Relaxed structures: R-3m Ti5Al2C3(0001) on Pnna GeAsSe(001)

14 cells of Ti5Al2C3(0001) on 2 of GeAsSe(001), with [10-10] along [100]; the film is strained by −4.0% and −4.9% in the plane and +2.4% along its normal. The learned potential PET-MAD placed the film on the substrate, for up to three pairs of terminations. DFT then relaxed up to 6 Å on each side of the interface, with the rest of the substrate held and the rest of the film rigid, and the same atoms of each slab alone.

The interface (28 Al, 32 As, 42 C, 32 Ge, 32 Se and 70 Ti atoms), relaxed in r2SCAN+rVV10:
236
Lattice="5.0911 0 0 0 20.3777 0 0 0 51.2" pbc="T T F"
Se 4.739 1.583 6.898
Se 2.9 8.609 6.896
Se 4.739 11.772 6.898
Se 2.9 18.798 6.896
As 2.148 4.232 7.173
As 0.402 5.965 7.172
As 2.148 14.42 7.173
As 0.402 16.154 7.172
Ge 3.823 0 8.38
Ge 3.823 10.189 8.38
Ge 1.03 2.556 8.572
Ge 1.521 7.64 8.573
Ge 1.03 12.745 8.572
Ge 1.521 17.829 8.573
Ge 3.821 5.096 8.776
Ge 3.821 15.285 8.776
As 2.145 0.879 9.972
As 0.406 9.315 9.978
As 2.145 11.068 9.972
As 0.406 19.503 9.978
Se 4.718 3.491 10.252
Se 2.925 6.698 10.251
Se 4.718 13.68 10.252
Se 2.925 16.887 10.251
Se 2.181 3.502 12.875
Se 0.365 6.687 12.875
Se 2.181 13.691 12.875
Se 0.365 16.875 12.875
As 4.691 0.873 13.11
As 2.945 9.316 13.11
As 4.691 11.062 13.11
As 2.945 19.505 13.11
Ge 1.273 5.094 14.36
Ge 1.273 15.283 14.36
Ge 3.595 2.547 14.536
Ge 4.041 7.642 14.536
Ge 3.595 12.736 14.536
Ge 4.041 17.831 14.536
Ge 1.273 0 14.711
Ge 1.273 10.189 14.711
As 4.691 4.222 15.962
As 2.945 5.967 15.962
As 4.691 14.411 15.962
As 2.945 16.156 15.962
Se 2.181 1.592 16.197
Se 0.365 8.597 16.197
Se 2.181 11.781 16.197
Se 0.365 18.785 16.197
Se 4.726 1.592 18.796
Se 2.91 8.597 18.796
Se 4.726 11.781 18.796
Se 2.91 18.785 18.796
As 2.146 4.222 19.031
As 0.4 5.967 19.031
As 2.146 14.411 19.031
As 0.4 16.156 19.031
Ge 3.818 0 20.282
Ge 3.818 10.189 20.282
Ge 1.05 2.547 20.458
Ge 1.496 7.642 20.458
Ge 1.05 12.736 20.458
Ge 1.496 17.831 20.458
Ge 3.818 5.094 20.633
Ge 3.818 15.283 20.633
As 2.146 0.873 21.884
As 0.4 9.316 21.884
As 2.146 11.062 21.884
As 0.4 19.505 21.884
Se 4.726 3.502 22.119
Se 2.91 6.687 22.119
Se 4.726 13.691 22.119
Se 2.91 16.875 22.119
As 4.615 11.023 24.439
As 4.534 0.769 24.543
As 2.857 19.329 24.748
Se 2.404 3.803 24.931
As 2.87 9.423 24.86
Se 1.88 13.366 25.031
Se 0.325 16.686 25.019
Se 0.469 6.842 25.146
Ge 4.145 12.98 25.938
Ge 1.376 0.444 26.08
Ge 1.334 10.963 26.166
Ge 3.998 2.563 26.263
Ge 4.128 18.086 26.418
Ge 3.932 7.909 26.528
Ge 1.502 5.239 26.61
Ge 1.638 15.364 26.62
Se 0.55 19.374 28.14
As 0.233 3.873 28.183
As 3.146 6.237 28.215
As 2.952 16.964 28.22
Se 0.227 9.119 28.298
Se 3.256 11.878 28.321
As 0.049 14.673 28.34
Se 2.737 1.676 28.365
Ti 1.717 3.277 30.229
Ti 4.268 10.555 30.249
Ti 1.727 17.845 30.226
Ti 1.722 0.334 30.251
Ti 4.249 1.837 30.289
Ti 4.269 4.773 30.263
Ti 1.697 6.15 30.306
Ti 4.249 7.625 30.251
Ti 1.699 9.072 30.295
Ti 1.736 12.036 30.303
Ti 4.283 13.416 30.274
Ti 1.698 14.924 30.284
Ti 4.26 16.348 30.271
Ti 4.253 19.253 30.273
C 0.892 1.81 31.343
C 3.414 0.359 31.378
C 3.418 3.273 31.368
C 0.848 4.715 31.416
C 3.38 6.193 31.417
C 0.856 7.64 31.383
C 3.419 9.089 31.354
C 0.873 10.543 31.371
C 3.393 11.989 31.437
C 0.87 13.469 31.417
C 3.426 14.9 31.366
C 0.88 16.371 31.366
C 3.395 17.818 31.401
C 0.839 19.278 31.395
Ti 0.013 0.356 32.695
Ti 2.559 1.813 32.694
Ti 0.015 3.269 32.696
Ti 2.553 4.718 32.703
Ti 0.005 6.181 32.709
Ti 2.556 7.636 32.705
Ti 0.006 9.091 32.695
Ti 2.558 10.543 32.704
Ti 0.013 11.997 32.706
Ti 2.564 13.46 32.709
Ti 0.016 14.913 32.704
Ti 2.559 16.37 32.696
Ti 0.011 17.821 32.694
Ti 2.555 19.278 32.697
C 1.708 0.357 34.002
C 4.255 1.812 34.007
C 1.708 3.266 34.005
C 4.25 4.72 34.009
C 1.704 6.179 34.013
C 4.252 7.636 34.007
C 1.708 9.09 34.013
C 4.254 10.545 34.009
C 1.708 12 34.015
C 4.255 13.457 34.011
C 1.711 14.914 34.011
C 4.255 16.369 34.009
C 1.706 17.822 34.006
C 4.252 19.28 34.008
Ti 3.399 0.357 35.132
Ti 0.853 1.813 35.132
Ti 3.399 3.268 35.132
Ti 0.853 4.724 35.132
Ti 3.399 6.179 35.132
Ti 0.853 7.635 35.132
Ti 3.399 9.09 35.132
Ti 0.853 10.546 35.132
Ti 3.399 12.002 35.132
Ti 0.853 13.457 35.132
Ti 3.399 14.913 35.132
Ti 0.853 16.368 35.132
Ti 3.399 17.824 35.132
Ti 0.853 19.279 35.132
Al 0.003 0.36 37.447
Al 2.549 1.816 37.447
Al 0.003 3.271 37.447
Al 2.549 4.727 37.447
Al 0.003 6.182 37.447
Al 2.549 7.638 37.447
Al 0.003 9.094 37.447
Al 2.549 10.549 37.447
Al 0.003 12.005 37.447
Al 2.549 13.46 37.447
Al 0.003 14.916 37.447
Al 2.549 16.371 37.447
Al 0.003 17.827 37.447
Al 2.549 19.282 37.447
Ti 3.402 0.355 39.728
Ti 0.857 1.81 39.728
Ti 3.402 3.266 39.728
Ti 0.857 4.722 39.728
Ti 3.402 6.177 39.728
Ti 0.857 7.633 39.728
Ti 3.402 9.088 39.728
Ti 0.857 10.544 39.728
Ti 3.402 11.999 39.728
Ti 0.857 13.455 39.728
Ti 3.402 14.91 39.728
Ti 0.857 16.366 39.728
Ti 3.402 17.822 39.728
Ti 0.857 19.277 39.728
C 1.707 0.353 40.909
C 4.253 1.808 40.909
C 1.707 3.264 40.909
C 4.253 4.72 40.909
C 1.707 6.175 40.909
C 4.253 7.631 40.909
C 1.707 9.086 40.909
C 4.253 10.542 40.909
C 1.707 11.997 40.909
C 4.253 13.453 40.909
C 1.707 14.908 40.909
C 4.253 16.364 40.909
C 1.707 17.82 40.909
C 4.253 19.275 40.909
Ti 0.012 0.354 42.101
Ti 2.558 1.809 42.101
Ti 0.012 3.265 42.101
Ti 2.558 4.72 42.101
Ti 0.012 6.176 42.101
Ti 2.558 7.631 42.101
Ti 0.012 9.087 42.101
Ti 2.558 10.543 42.101
Ti 0.012 11.998 42.101
Ti 2.558 13.454 42.101
Ti 0.012 14.909 42.101
Ti 2.558 16.365 42.101
Ti 0.012 17.82 42.101
Ti 2.558 19.276 42.101
Al 3.416 0.352 44.37
Al 0.871 1.808 44.37
Al 3.416 3.263 44.37
Al 0.871 4.719 44.37
Al 3.416 6.174 44.37
Al 0.871 7.63 44.37
Al 3.416 9.085 44.37
Al 0.871 10.541 44.37
Al 3.416 11.996 44.37
Al 0.871 13.452 44.37
Al 3.416 14.908 44.37
Al 0.871 16.363 44.37
Al 3.416 17.819 44.37
Al 0.871 19.274 44.37

The strained slab of R-3m Ti5Al2C3(0001) alone (28 Al, 42 C and 70 Ti atoms), relaxed in r2SCAN+rVV10:
140
Lattice="5.0911 0 0 0 20.3777 0 0 0 28" pbc="T T F"
Ti 1.7 0.346 6.974
Ti 4.245 1.802 6.974
Ti 1.7 3.257 6.974
Ti 4.245 4.713 6.974
Ti 1.7 6.168 6.974
Ti 4.245 7.624 6.974
Ti 1.7 9.08 6.974
Ti 4.245 10.535 6.974
Ti 1.7 11.991 6.974
Ti 4.245 13.446 6.974
Ti 1.7 14.902 6.974
Ti 4.245 16.357 6.974
Ti 1.7 17.813 6.974
Ti 4.245 19.268 6.974
C 3.393 0.346 8.077
C 0.847 1.802 8.076
C 3.393 3.257 8.077
C 0.847 4.713 8.077
C 3.393 6.169 8.077
C 0.847 7.624 8.077
C 3.393 9.08 8.077
C 0.847 10.535 8.076
C 3.393 11.991 8.077
C 0.847 13.446 8.076
C 3.393 14.902 8.076
C 0.847 16.357 8.077
C 3.393 17.813 8.076
C 0.847 19.268 8.077
Ti 5.09 0.346 9.403
Ti 2.544 1.802 9.403
Ti 5.09 3.257 9.403
Ti 2.544 4.713 9.403
Ti 5.09 6.168 9.403
Ti 2.544 7.624 9.403
Ti 5.09 9.08 9.403
Ti 2.544 10.535 9.403
Ti 5.09 11.991 9.403
Ti 2.544 13.446 9.403
Ti 5.09 14.902 9.403
Ti 2.544 16.357 9.403
Ti 5.09 17.813 9.403
Ti 2.544 19.268 9.403
C 1.695 0.346 10.713
C 4.24 1.802 10.713
C 1.695 3.258 10.713
C 4.24 4.713 10.713
C 1.695 6.169 10.713
C 4.24 7.624 10.713
C 1.695 9.08 10.713
C 4.24 10.535 10.713
C 1.695 11.991 10.713
C 4.24 13.447 10.713
C 1.695 14.902 10.713
C 4.24 16.358 10.713
C 1.695 17.813 10.713
C 4.24 19.269 10.713
Ti 3.386 0.346 11.834
Ti 0.84 1.802 11.834
Ti 3.386 3.258 11.834
Ti 0.84 4.713 11.834
Ti 3.386 6.169 11.834
Ti 0.84 7.624 11.834
Ti 3.386 9.08 11.834
Ti 0.84 10.535 11.834
Ti 3.386 11.991 11.834
Ti 0.84 13.446 11.834
Ti 3.386 14.902 11.834
Ti 0.84 16.358 11.834
Ti 3.386 17.813 11.834
Ti 0.84 19.269 11.834
Al 5.082 0.35 14.148
Al 2.536 1.805 14.148
Al 5.082 3.261 14.148
Al 2.536 4.716 14.148
Al 5.082 6.172 14.148
Al 2.536 7.627 14.148
Al 5.082 9.083 14.148
Al 2.536 10.539 14.148
Al 5.082 11.994 14.148
Al 2.536 13.45 14.148
Al 5.082 14.905 14.148
Al 2.536 16.361 14.148
Al 5.082 17.816 14.148
Al 2.536 19.272 14.148
Ti 3.39 0.344 16.43
Ti 0.844 1.8 16.43
Ti 3.39 3.255 16.43
Ti 0.844 4.711 16.43
Ti 3.39 6.167 16.43
Ti 0.844 7.622 16.43
Ti 3.39 9.078 16.43
Ti 0.844 10.533 16.43
Ti 3.39 11.989 16.43
Ti 0.844 13.444 16.43
Ti 3.39 14.9 16.43
Ti 0.844 16.355 16.43
Ti 3.39 17.811 16.43
Ti 0.844 19.267 16.43
C 1.694 0.342 17.611
C 4.24 1.798 17.611
C 1.694 3.253 17.611
C 4.24 4.709 17.611
C 1.694 6.164 17.611
C 4.24 7.62 17.611
C 1.694 9.076 17.611
C 4.24 10.531 17.611
C 1.694 11.987 17.611
C 4.24 13.442 17.611
C 1.694 14.898 17.611
C 4.24 16.353 17.611
C 1.694 17.809 17.611
C 4.24 19.264 17.611
Ti 5.09 0.343 18.803
Ti 2.545 1.799 18.803
Ti 5.09 3.254 18.803
Ti 2.545 4.71 18.803
Ti 5.09 6.165 18.803
Ti 2.545 7.621 18.803
Ti 5.09 9.076 18.803
Ti 2.545 10.532 18.803
Ti 5.09 11.988 18.803
Ti 2.545 13.443 18.803
Ti 5.09 14.899 18.803
Ti 2.545 16.354 18.803
Ti 5.09 17.81 18.803
Ti 2.545 19.265 18.803
Al 3.404 0.342 21.072
Al 0.858 1.797 21.072
Al 3.404 3.253 21.072
Al 0.858 4.708 21.072
Al 3.404 6.164 21.072
Al 0.858 7.619 21.072
Al 3.404 9.075 21.072
Al 0.858 10.53 21.072
Al 3.404 11.986 21.072
Al 0.858 13.441 21.072
Al 3.404 14.897 21.072
Al 0.858 16.353 21.072
Al 3.404 17.808 21.072
Al 0.858 19.264 21.072
